Relaxed structures: Fm-3m Li2S(110) on I-42d CuGaSe2(103)

5 cells of Li2S(110) on 2 of CuGaSe2(103), with [001] along [010]; the film is strained by +0.4% and −1.2% in the plane and +0.3% along its normal. The learned potential PET-MAD placed the film on the substrate, for up to three pairs of terminations. DFT then relaxed up to 6 Å on each side of the interface, with the rest of the substrate held and the rest of the film rigid, and the same atoms of each slab alone.

The interface (32 Cu, 32 Ga, 90 Li, 45 S and 64 Se atoms), relaxed in r2SCAN+rVV10:
263
Lattice="5.5943 0 0 0 20.0888 0 0 0 56" pbc="T T F"
Se 4.053 0.865 7.083
Se 1.255 10.91 7.083
Se 1.378 7.05 7.927
Se 4.175 17.095 7.927
Ga 2.309 9.265 8.174
Ga 5.106 19.309 8.174
Se 1.384 3.21 8.835
Se 4.181 13.255 8.835
Cu 2.961 1.285 9.138
Ga 2.435 5.297 9.091
Cu 0.164 11.33 9.138
Ga 5.233 15.341 9.091
Se 4.207 9.44 9.651
Se 1.41 19.485 9.651
Cu 0.094 7.519 9.922
Cu 2.891 17.563 9.922
Se 4.308 5.599 10.496
Se 1.51 15.644 10.496
Ga 0.019 3.526 10.791
Ga 2.817 13.57 10.791
Se 4.153 1.66 11.206
Se 1.356 11.704 11.206
Ga 2.824 9.808 11.596
Ga 0.027 19.852 11.596
Se 1.391 7.875 11.942
Se 4.189 17.919 11.942
Cu 2.785 5.951 12.331
Cu 5.582 15.996 12.331
Se 1.42 4.018 12.743
Se 4.217 14.062 12.743
Cu 2.797 2.091 13.127
Cu 0 12.135 13.127
Se 1.399 0.182 13.524
Se 4.196 10.226 13.524
Ga 0 8.282 13.896
Ga 2.797 18.326 13.896
Se 4.174 6.355 14.28
Se 1.377 16.399 14.28
Ga 0 4.428 14.665
Ga 2.797 14.472 14.665
Se 4.196 2.483 15.037
Se 1.399 12.527 15.037
Cu 0 0.574 15.433
Cu 2.797 10.618 15.433
Se 1.42 8.691 15.818
Se 4.217 18.736 15.818
Cu 2.797 6.765 16.202
Cu 0 16.809 16.202
Se 1.399 4.856 16.598
Se 4.196 14.9 16.598
Ga 2.797 2.911 16.971
Ga 0 12.955 16.971
Se 1.377 0.984 17.355
Se 4.174 11.028 17.355
Ga 0 9.101 17.739
Ga 2.797 19.146 17.739
Se 4.196 7.157 18.112
Se 1.399 17.201 18.112
Cu 0 5.248 18.508
Cu 2.797 15.292 18.508
Se 4.217 3.321 18.892
Se 1.42 13.365 18.892
Cu 0 1.394 19.276
Cu 2.797 11.438 19.276
Se 1.399 9.53 19.673
Se 4.196 19.574 19.673
Ga 2.797 7.585 20.045
Ga 0 17.629 20.045
Se 1.377 5.658 20.429
Se 4.174 15.702 20.429
Ga 2.797 3.731 20.814
Ga 0 13.775 20.814
Se 1.399 1.786 21.186
Se 4.196 11.83 21.186
Cu 0 9.921 21.582
Cu 2.797 19.966 21.582
Se 4.217 7.995 21.967
Se 1.42 18.039 21.967
Cu 0 6.068 22.351
Cu 2.797 16.112 22.351
Se 4.196 4.159 22.747
Se 1.399 14.203 22.747
Ga 0 2.214 23.12
Ga 2.797 12.258 23.12
Se 4.174 0.287 23.504
Se 1.377 10.331 23.504
Ga 2.797 8.405 23.888
Ga 0 18.449 23.888
Se 1.399 6.46 24.261
Se 4.196 16.504 24.261
Cu 2.797 4.551 24.657
Cu 0 14.595 24.657
Se 1.42 2.624 25.041
Se 4.217 12.668 25.041
Cu 2.797 0.697 25.426
Cu 0 10.741 25.426
Se 4.196 8.832 25.822
Se 1.399 18.877 25.822
Ga 0.02 6.902 26.247
Ga 2.793 16.904 26.153
Se 4.115 5.003 26.574
Se 1.418 14.992 26.63
Ga 5.522 3.091 26.91
Ga 2.925 13.097 27.067
Se 4.141 1.125 27.255
Se 1.519 11.112 27.276
Cu 5.439 19.275 27.569
Cu 2.79 9.135 27.782
Se 4.302 17.265 28.053
Se 1.343 7.254 28.271
Cu 2.66 5.264 28.448
Cu 0.346 15.468 28.764
Se 1.168 3.451 28.931
Se 4.509 13.505 28.941
Ga 2.599 1.532 29.042
Ga 0.312 11.499 29.316
Ga 2.52 17.721 29.53
Se 1.199 19.668 29.481
Se 4.344 9.548 29.607
Ga 5.343 7.386 30.221
Se 3.797 5.6 30.51
Se 1.769 15.915 30.723
Cu 5.244 3.679 30.825
Cu 3.837 14.652 30.927
Se 3.749 1.777 31.031
Se 1.823 12.133 31.052
Cu 5.169 19.985 31.122
Cu 3.754 10.912 31.392
S 0.474 7.49 32.433
Li 1.725 5.241 32.488
Li 1.208 9.871 32.466
Li 1.759 1.653 32.646
Li 0.746 16.909 32.844
Li 4.56 5.422 32.926
S 4.846 14.964 32.942
Li 3.62 17.021 32.867
Li 0.643 13.052 32.992
S 5.136 18.904 33.026
S 0.18 3.379 33.078
Li 4.14 8.911 33.138
Li 3.509 12.989 33.073
Li 4.488 1.107 33.34
S 4.926 11.095 33.266
Li 1.152 7.174 34.781
Li 1.052 19.186 34.832
S 2.616 1.146 34.918
Li 4.123 3.27 34.875
S 2.725 5.245 34.867
Li 0.845 15.103 34.939
S 2.3 17.098 34.911
Li 1.37 3.217 35.03
S 2.47 9.134 35.002
Li 0.916 11.086 35.044
S 2.22 13.116 35.034
Li 3.625 15.099 34.981
Li 3.78 19.075 34.957
Li 3.657 11.161 35.167
Li 3.728 7.217 35.339
Li 1.133 1.09 36.922
Li 3.931 1.134 36.945
Li 1.173 5.177 36.923
Li 1.001 17.169 36.949
Li 3.798 17.168 36.938
S 5.367 3.146 36.966
Li 3.972 5.105 36.993
S 5.336 7.149 36.966
Li 1.087 9.148 36.987
Li 3.886 9.185 37.036
Li 0.962 13.172 37.036
Li 3.776 13.177 36.98
S 5.168 15.166 36.98
S 5.259 19.191 36.954
S 5.218 11.152 37.053
S 2.467 1.117 38.993
Li 1.069 3.126 38.993
Li 3.866 3.126 38.993
S 2.467 5.135 38.993
Li 1.069 7.143 38.993
Li 3.866 7.143 38.993
S 2.467 9.152 38.993
Li 1.069 11.161 38.993
Li 3.866 11.161 38.993
S 2.467 13.17 38.993
Li 1.069 15.179 38.993
Li 3.866 15.179 38.993
S 2.467 17.188 38.993
Li 1.069 19.197 38.993
Li 3.866 19.197 38.993
Li 1.069 1.117 40.999
Li 3.866 1.117 40.999
S 5.265 3.126 40.999
Li 1.069 5.135 40.999
Li 3.866 5.135 40.999
S 5.265 7.143 40.999
Li 1.069 9.152 40.999
Li 3.866 9.152 40.999
S 5.265 11.161 40.999
Li 1.069 13.17 40.999
Li 3.866 13.17 40.999
S 5.265 15.179 40.999
Li 1.069 17.188 40.999
Li 3.866 17.188 40.999
S 5.265 19.197 40.999
S 2.467 1.117 43.005
Li 1.069 3.126 43.005
Li 3.866 3.126 43.005
S 2.467 5.135 43.005
Li 1.069 7.143 43.005
Li 3.866 7.143 43.005
S 2.467 9.152 43.005
Li 1.069 11.161 43.005
Li 3.866 11.161 43.005
S 2.467 13.17 43.005
Li 1.069 15.179 43.005
Li 3.866 15.179 43.005
S 2.467 17.188 43.005
Li 1.069 19.197 43.005
Li 3.866 19.197 43.005
Li 1.064 1.117 45
Li 3.869 1.117 45
S 5.264 3.126 44.984
Li 1.064 5.135 45
Li 3.869 5.134 45
S 5.264 7.144 44.984
Li 1.064 9.153 45
Li 3.869 9.152 45
S 5.264 11.161 44.984
Li 1.064 13.171 45
Li 3.869 13.17 45
S 5.264 15.179 44.984
Li 1.064 17.188 45
Li 3.869 17.188 45
S 5.264 19.197 44.984
S 2.464 1.117 47.03
Li 1.046 3.125 46.996
Li 3.876 3.125 46.992
S 2.464 5.135 47.03
Li 1.046 7.143 46.996
Li 3.876 7.143 46.992
S 2.464 9.152 47.03
Li 1.046 11.161 46.996
Li 3.876 11.161 46.992
S 2.464 13.17 47.03
Li 1.046 15.178 46.996
Li 3.876 15.178 46.992
S 2.464 17.188 47.03
Li 1.046 19.196 46.996
Li 3.876 19.196 46.992
Li 0.918 1.117 48.898
Li 4.007 1.118 48.898
Li 0.918 5.135 48.898
Li 4.007 5.136 48.898
Li 0.918 9.153 48.898
Li 4.007 9.154 48.898
Li 0.918 13.17 48.898
Li 4.007 13.172 48.898
Li 0.918 17.188 48.898
Li 4.007 17.189 48.898
S 5.26 3.125 48.974
S 5.26 7.143 48.974
S 5.26 11.161 48.974
S 5.26 15.178 48.974
S 5.26 19.196 48.974

The strained slab of Fm-3m Li2S(110) alone (90 Li and 45 S atoms), relaxed in r2SCAN+rVV10:
135
Lattice="5.5943 0 0 0 20.0888 0 0 0 30.24" pbc="T T F"
S 5.259 3.121 7.145
S 5.259 7.139 7.145
S 5.259 11.157 7.145
S 5.259 15.175 7.145
S 5.259 19.192 7.145
Li 0.916 1.113 7.221
Li 4.005 1.115 7.221
Li 0.916 5.131 7.221
Li 4.005 5.132 7.221
Li 0.916 9.149 7.221
Li 4.005 9.15 7.221
Li 0.916 13.166 7.221
Li 4.005 13.168 7.221
Li 0.916 17.184 7.221
Li 4.005 17.186 7.221
S 2.463 1.113 9.09
Li 1.047 3.121 9.124
Li 3.877 3.121 9.127
S 2.463 5.131 9.09
Li 1.047 7.139 9.124
Li 3.877 7.139 9.127
S 2.463 9.148 9.09
Li 1.047 11.157 9.124
Li 3.877 11.157 9.127
S 2.463 13.166 9.09
Li 1.047 15.175 9.124
Li 3.877 15.175 9.127
S 2.463 17.184 9.09
Li 1.047 19.192 9.124
Li 3.877 19.192 9.127
Li 1.062 1.112 11.119
Li 3.866 1.113 11.119
S 5.262 3.122 11.136
Li 1.062 5.13 11.119
Li 3.866 5.131 11.119
S 5.262 7.14 11.136
Li 1.062 9.148 11.119
Li 3.866 9.149 11.119
S 5.262 11.158 11.136
Li 1.062 13.166 11.119
Li 3.866 13.167 11.119
S 5.262 15.175 11.136
Li 1.062 17.183 11.119
Li 3.866 17.184 11.119
S 5.262 19.193 11.136
S 2.466 1.113 13.114
Li 1.067 3.122 13.114
Li 3.864 3.122 13.114
S 2.466 5.131 13.114
Li 1.067 7.139 13.114
Li 3.864 7.139 13.114
S 2.466 9.148 13.114
Li 1.067 11.157 13.114
Li 3.864 11.157 13.114
S 2.466 13.166 13.114
Li 1.067 15.175 13.114
Li 3.864 15.175 13.114
S 2.466 17.184 13.114
Li 1.067 19.193 13.114
Li 3.864 19.193 13.114
Li 1.067 1.113 15.12
Li 3.864 1.113 15.12
S 5.263 3.122 15.12
Li 1.067 5.131 15.12
Li 3.864 5.131 15.12
S 5.263 7.139 15.12
Li 1.067 9.148 15.12
Li 3.864 9.148 15.12
S 5.263 11.157 15.12
Li 1.067 13.166 15.12
Li 3.864 13.166 15.12
S 5.263 15.175 15.12
Li 1.067 17.184 15.12
Li 3.864 17.184 15.12
S 5.263 19.193 15.12
S 2.466 1.113 17.126
Li 1.067 3.122 17.126
Li 3.864 3.122 17.126
S 2.466 5.131 17.126
Li 1.067 7.139 17.126
Li 3.864 7.139 17.126
S 2.466 9.148 17.126
Li 1.067 11.157 17.126
Li 3.864 11.157 17.126
S 2.466 13.166 17.126
Li 1.067 15.175 17.126
Li 3.864 15.175 17.126
S 2.466 17.184 17.126
Li 1.067 19.193 17.126
Li 3.864 19.193 17.126
Li 1.062 1.113 19.121
Li 3.867 1.113 19.121
S 5.262 3.122 19.105
Li 1.062 5.131 19.121
Li 3.867 5.13 19.121
S 5.262 7.14 19.105
Li 1.062 9.149 19.121
Li 3.867 9.148 19.121
S 5.262 11.157 19.105
Li 1.062 13.167 19.121
Li 3.867 13.166 19.121
S 5.262 15.175 19.105
Li 1.062 17.184 19.121
Li 3.867 17.183 19.121
S 5.262 19.193 19.105
Li 1.044 3.121 21.117
Li 3.875 3.121 21.113
Li 1.044 7.139 21.117
Li 3.875 7.139 21.113
Li 1.044 11.156 21.117
Li 3.875 11.157 21.113
Li 1.044 15.174 21.117
Li 3.875 15.174 21.113
Li 1.044 19.192 21.117
Li 3.875 19.192 21.113
S 2.463 1.113 21.15
S 2.463 5.13 21.15
S 2.463 9.148 21.15
S 2.463 13.166 21.15
S 2.463 17.184 21.15
Li 0.917 1.113 23.019
Li 4.005 1.114 23.019
Li 0.917 5.131 23.019
Li 4.005 5.132 23.019
Li 0.917 9.149 23.019
Li 4.005 9.15 23.019
Li 0.917 13.166 23.019
Li 4.005 13.168 23.019
Li 0.917 17.184 23.019
Li 4.005 17.185 23.019
S 5.258 3.121 23.095
S 5.258 7.139 23.095
S 5.258 11.157 23.095
S 5.258 15.174 23.095
S 5.258 19.192 23.095

The interface (32 Cu, 32 Ga, 90 Li, 45 S and 64 Se atoms), relaxed in r2SCAN+rVV10:
263
Lattice="5.5943 0 0 0 20.0888 0 0 0 56" pbc="T T F"
Se 3.852 9.321 7.145
Se 1.055 19.365 7.145
Se 4.085 5.571 7.784
Se 1.288 15.615 7.784
Cu 2.649 0.664 7.855
Cu 5.447 10.708 7.855
Cu 5.125 7.651 8.251
Cu 2.328 17.696 8.251
Ga 5.162 3.937 8.953
Ga 2.365 13.981 8.953
Se 4.246 1.71 9.052
Se 1.448 11.754 9.052
Ga 2.873 9.735 9.256
Ga 0.076 19.779 9.256
Se 1.408 7.808 9.685
Se 4.205 17.852 9.685
Cu 3.032 5.923 9.898
Cu 0.235 15.968 9.898
Se 1.428 4.074 10.457
Se 4.225 14.119 10.457
Cu 2.714 2.082 10.889
Cu 5.512 12.126 10.889
Se 1.384 0.133 11.269
Se 4.181 10.177 11.269
Ga 0.028 8.256 11.615
Ga 2.825 18.3 11.615
Se 4.163 6.341 11.995
Se 1.366 16.385 11.995
Ga 0 4.428 12.4
Ga 2.797 14.472 12.4
Se 4.196 2.483 12.772
Se 1.399 12.527 12.772
Cu 0 0.574 13.168
Cu 2.797 10.618 13.168
Se 1.42 8.691 13.553
Se 4.217 18.736 13.553
Cu 2.797 6.765 13.937
Cu 0 16.809 13.937
Se 1.399 4.856 14.333
Se 4.196 14.9 14.333
Ga 2.797 2.911 14.706
Ga 0 12.955 14.706
Se 1.377 0.984 15.09
Se 4.174 11.028 15.09
Ga 0 9.101 15.474
Ga 2.797 19.146 15.474
Se 4.196 7.157 15.847
Se 1.399 17.201 15.847
Cu 0 5.248 16.243
Cu 2.797 15.292 16.243
Se 4.217 3.321 16.627
Se 1.42 13.365 16.627
Cu 0 1.394 17.012
Cu 2.797 11.438 17.012
Se 1.399 9.53 17.408
Se 4.196 19.574 17.408
Ga 2.797 7.585 17.78
Ga 0 17.629 17.78
Se 1.377 5.658 18.164
Se 4.174 15.702 18.164
Ga 2.797 3.731 18.549
Ga 0 13.775 18.549
Se 1.399 1.786 18.921
Se 4.196 11.83 18.921
Cu 0 9.921 19.317
Cu 2.797 19.966 19.317
Se 4.217 7.995 19.702
Se 1.42 18.039 19.702
Cu 0 6.068 20.086
Cu 2.797 16.112 20.086
Se 4.196 4.159 20.482
Se 1.399 14.203 20.482
Ga 0 2.214 20.855
Ga 2.797 12.258 20.855
Se 4.174 0.287 21.239
Se 1.377 10.331 21.239
Ga 2.797 8.405 21.623
Ga 0 18.449 21.623
Se 1.399 6.46 21.996
Se 4.196 16.504 21.996
Cu 2.797 4.551 22.392
Cu 0 14.595 22.392
Se 1.42 2.624 22.776
Se 4.217 12.668 22.776
Cu 2.797 0.697 23.161
Cu 0 10.741 23.161
Se 4.196 8.832 23.557
Se 1.399 18.877 23.557
Ga 0 6.888 23.929
Ga 2.797 16.932 23.929
Se 4.174 4.961 24.314
Se 1.377 15.005 24.314
Ga 0 3.034 24.698
Ga 2.797 13.078 24.698
Se 4.196 1.089 25.07
Se 1.399 11.133 25.07
Cu 2.797 9.225 25.466
Cu 0 19.269 25.466
Se 1.45 7.301 25.799
Se 4.201 17.336 25.919
Cu 2.808 5.388 26.26
Cu 0.027 15.434 26.284
Se 1.53 3.411 26.577
Se 4.127 13.547 26.651
Ga 5.523 11.605 26.944
Ga 2.925 1.46 27.1
Se 4.104 9.679 27.303
Se 1.457 19.626 27.435
Ga 5.552 7.827 27.614
Se 4.424 5.704 27.977
Ga 2.861 17.705 27.965
Se 1.333 15.774 28.295
Cu 2.613 13.776 28.503
Cu 0.354 3.927 28.597
Se 4.607 1.94 28.818
Se 1.185 11.902 28.95
Cu 2.45 9.908 29.01
Ga 2.51 6.115 29.229
Cu 0.245 20.014 29.514
Se 1.199 8.002 29.622
Se 4.254 18.091 29.959
Ga 5.416 15.972 30.241
Se 1.728 4.352 30.542
Se 3.883 14.041 30.518
Ga 3.349 2.518 30.762
Ga 5.092 11.909 30.754
Se 3.752 10.04 30.952
Se 2.031 0.593 31.122
S 4.72 3.253 32.515
Li 1.955 13.788 32.502
S 0.559 15.913 32.455
Li 1.731 9.664 32.591
Li 1.491 18.24 32.66
Li 1.078 5.389 32.845
Li 3.991 5.602 32.798
S 0.438 11.889 32.875
Li 4.304 17.594 32.86
Li 3.641 1.01 33.013
Li 0.766 1.475 32.972
S 5.565 7.391 33.014
Li 4.74 13.928 32.968
Li 4.54 9.434 33.114
S 5.304 19.552 33.291
Li 3.967 3.413 34.8
Li 4.344 11.659 34.787
S 2.99 13.713 34.784
Li 1.448 15.67 34.791
S 2.648 5.474 34.858
Li 4.171 7.47 34.92
Li 1.357 7.557 34.863
S 2.869 9.605 34.876
Li 1.624 11.658 34.919
S 2.743 17.614 34.913
S 2.533 1.5 35.05
Li 1.207 19.591 35.04
Li 4.121 15.741 35.093
Li 4.012 19.595 35.147
Li 1.368 3.504 35.153
Li 4.065 1.548 36.946
S 5.463 3.548 36.917
Li 4.097 5.539 36.895
Li 1.302 5.58 36.935
S 5.548 7.571 36.948
Li 1.409 9.564 36.884
Li 4.201 9.595 36.901
S 0.048 11.619 36.868
Li 1.446 13.638 36.882
Li 4.239 13.594 36.914
S 0.015 15.608 36.893
Li 1.364 17.619 36.935
Li 1.247 1.512 37.029
Li 4.156 17.626 36.979
S 5.504 19.603 37.05
S 2.751 1.546 38.95
Li 1.352 3.555 38.95
Li 4.149 3.555 38.95
S 2.751 5.564 38.95
Li 1.352 7.572 38.95
Li 4.149 7.572 38.95
S 2.751 9.581 38.95
Li 1.352 11.59 38.95
Li 4.149 11.59 38.95
S 2.751 13.599 38.95
Li 1.352 15.608 38.95
Li 4.149 15.608 38.95
S 2.751 17.617 38.95
Li 1.352 19.626 38.95
Li 4.149 19.626 38.95
Li 1.352 1.546 40.956
Li 4.149 1.546 40.956
S 5.548 3.555 40.956
Li 1.352 5.564 40.956
Li 4.149 5.564 40.956
S 5.548 7.572 40.956
Li 1.352 9.581 40.956
Li 4.149 9.581 40.956
S 5.548 11.59 40.956
Li 1.352 13.599 40.956
Li 4.149 13.599 40.956
S 5.548 15.608 40.956
Li 1.352 17.617 40.956
Li 4.149 17.617 40.956
S 5.548 19.626 40.956
S 2.751 1.546 42.963
Li 1.352 3.555 42.963
Li 4.149 3.555 42.963
S 2.751 5.564 42.963
Li 1.352 7.572 42.963
Li 4.149 7.572 42.963
S 2.751 9.581 42.963
Li 1.352 11.59 42.963
Li 4.149 11.59 42.963
S 2.751 13.599 42.963
Li 1.352 15.608 42.963
Li 4.149 15.608 42.963
S 2.751 17.617 42.963
Li 1.352 19.626 42.963
Li 4.149 19.626 42.963
S 5.547 3.555 44.941
S 5.547 7.573 44.941
S 5.547 11.591 44.941
S 5.547 15.608 44.941
S 5.547 19.626 44.941
Li 1.347 1.546 44.957
Li 4.152 1.546 44.957
Li 1.347 5.564 44.957
Li 4.152 5.563 44.957
Li 1.347 9.582 44.957
Li 4.152 9.581 44.957
Li 1.347 13.6 44.957
Li 4.152 13.599 44.957
Li 1.347 17.617 44.957
Li 4.152 17.616 44.957
Li 4.16 3.554 46.949
Li 4.16 7.572 46.949
Li 4.16 11.59 46.949
Li 4.16 15.607 46.949
Li 4.16 19.625 46.949
S 2.748 1.546 46.987
Li 1.329 3.554 46.953
S 2.748 5.564 46.987
Li 1.329 7.572 46.953
S 2.748 9.581 46.987
Li 1.329 11.59 46.953
S 2.748 13.599 46.987
Li 1.329 15.607 46.953
S 2.748 17.617 46.987
Li 1.329 19.625 46.953
Li 1.202 1.546 48.855
Li 4.29 1.547 48.855
S 5.544 3.554 48.931
Li 1.202 5.564 48.855
Li 4.29 5.565 48.855
S 5.544 7.572 48.931
Li 1.202 9.582 48.855
Li 4.29 9.583 48.855
S 5.544 11.59 48.931
Li 1.202 13.599 48.855
Li 4.29 13.601 48.855
S 5.544 15.607 48.931
Li 1.202 17.617 48.855
Li 4.29 17.618 48.855
S 5.544 19.625 48.931
